Relaxed crystal structures

Ba2HfOF6 (Cmcm), relaxed in r2SCAN:
{"group": "Cmcm", "cell": {"a": 11.328, "b": 6.897, "c": 7.804}, "sites": [["Ba", "8e", 0.3161, 0, 0], ["Hf", "4c", 0, 0.0571, 0.25], ["O", "4a", 0, 0, 0], ["F", "8f", 0, 0.3468, 0.0992], ["F", "8g", 0.1237, 0.8108, 0.25], ["F", "8g", 0.1754, 0.1709, 0.25]]}

Ba2HfOF6 (C2/c), relaxed in r2SCAN:
{"group": "C2/c", "cell": {"a": 10.362, "b": 7.592, "c": 7.918, "beta": 103.92}, "sites": [["Ba", "8f", 0.3142, 1.0177, 0.1076], ["Hf", "4e", 0, 0.0638, 0.25], ["O", "4a", 0, 0, 0], ["F", "8f", 0.0391, 0.3503, 0.1078], ["F", "8f", 0.1419, 0.8514, 0.2983], ["F", "8f", 0.1906, 0.1675, 0.3405]]}
